Relaxed structures: RaCd2P2

Films of RaCd2P2 were cut with (100) or (101) faces. Each has the bulk's composition, and bare surfaces. Indices refer to the conventional cell of the ordered crystal (I4/mmm). The in-plane lattice was held at the bulk's, and all atoms relaxed.

The (100) surface of RaCd2P2 (I4/mmm), 8.5 Å film, relaxed in HSE06 (VASP):
20
Lattice="4.3066 0 0 0 13.8654 0 0 0 19.3804" pbc="T T F"
P 2.153 2.134 6.3
P 2.153 11.731 6.3
Cd 0 3.423 6.408
Cd 0 10.442 6.408
Ra 2.153 6.933 7.179
Ra 0 0 7.733
Cd 2.153 3.396 8.613
P 0 5.074 8.593
P 0 8.791 8.593
Cd 2.153 10.469 8.613
P 2.153 1.859 10.787
Cd 0 3.536 10.767
Cd 0 10.329 10.767
P 2.153 12.007 10.787
Ra 2.153 6.933 11.648
Ra 0 0 12.201
Cd 2.153 3.509 12.973
Cd 2.153 10.356 12.973
P 0 4.799 13.08
P 0 9.067 13.08

The (100) surface of RaCd2P2 (I4/mmm), 8.5 Å film, relaxed in PBEsol (VASP):
20
Lattice="4.2537 0 0 0 13.5989 0 0 0 19.3804" pbc="T T F"
P 2.127 2.054 6.39
P 2.127 11.545 6.39
Cd 0 3.364 6.472
Cd 0 10.235 6.472
Ra 2.127 6.799 7.047
Ra 0 0 8.016
Cd 2.127 3.367 8.646
P 0 5.058 8.644
P 0 8.541 8.644
Cd 2.127 10.232 8.646
P 2.127 1.741 10.737
Cd 0 3.432 10.735
Cd 0 10.167 10.735
P 2.127 11.858 10.737
Ra 2.127 6.799 11.364
Ra 0 0 12.334
Cd 2.127 3.436 12.908
Cd 2.127 10.163 12.908
P 0 4.746 12.991
P 0 8.853 12.991

The (100) surface of RaCd2P2 (I4/mmm), 8.5 Å film, relaxed in r2SCAN (VASP):
20
Lattice="4.3061 0 0 0 13.9357 0 0 0 19.3804" pbc="T T F"
P 2.153 2.152 6.323
P 2.153 11.784 6.323
Cd 0 3.438 6.441
Cd 0 10.497 6.441
Ra 2.153 6.968 7.137
Ra 0 0 7.828
Cd 2.153 3.433 8.625
P 0 5.121 8.625
P 0 8.815 8.625
Cd 2.153 10.503 8.625
P 2.153 1.847 10.756
Cd 0 3.535 10.756
Cd 0 10.401 10.756
P 2.153 12.089 10.756
Ra 2.153 6.968 11.552
Ra 0 0 12.243
Cd 2.153 3.529 12.939
Cd 2.153 10.406 12.939
P 0 4.816 13.057
P 0 9.12 13.057

The (101) surface of RaCd2P2 (I4/mmm), 12.2 Å film, relaxed in HSE06 (VASP):
15
Lattice="4.3066 0 0 -2.1533 7.2594 0 0 0 24.1279" pbc="T T F"
P 2.153 0.673 6.514
Cd 0 1.962 6.68
Ra 2.153 5.886 8.142
Cd 2.153 1.874 8.871
P 0 3.445 9.174
P 0 7.009 10.675
Cd 0 1.388 10.976
Ra 2.153 4.671 12.064
Cd 2.153 0.695 13.152
P 0 2.333 13.453
P 0 5.897 14.954
Cd 0 0.209 15.257
Ra 2.153 3.456 15.986
Cd 2.153 0.121 17.448
P 0 1.409 17.614

The (101) surface of RaCd2P2 (I4/mmm), 12.2 Å film, relaxed in PBEsol (VASP):
15
Lattice="4.2537 0 0 -2.1268 7.1243 0 0 0 24.1279" pbc="T T F"
P 2.127 0.797 6.577
Cd 0 2.096 6.831
Ra 2.127 5.861 8.165
Cd 2.127 1.908 8.963
P 0 3.498 9.294
P 0 6.878 10.659
Cd 0 1.381 11
Ra 2.127 4.584 12.064
Cd 2.127 0.663 13.128
P 0 2.291 13.469
P 0 5.67 14.834
Cd 0 0.136 15.165
Ra 2.127 3.307 15.963
Cd 0 7.072 17.297
P 0 1.247 17.551

The (101) surface of RaCd2P2 (I4/mmm), 12.2 Å film, relaxed in r2SCAN (VASP):
15
Lattice="4.3061 0 0 -2.153 7.2929 0 0 0 24.1279" pbc="T T F"
P 2.153 0.73 6.516
Cd 0 2.017 6.718
Ra 2.153 5.927 8.117
Cd 2.153 1.9 8.893
P 0 3.484 9.202
P 0 7.054 10.668
Cd 0 1.398 10.977
Ra 2.153 4.693 12.064
Cd 2.153 0.695 13.151
P 0 2.331 13.46
P 0 5.901 14.926
Cd 0 0.192 15.235
Ra 2.153 3.458 16.011
Cd 2.153 0.075 17.41
P 0 1.362 17.611
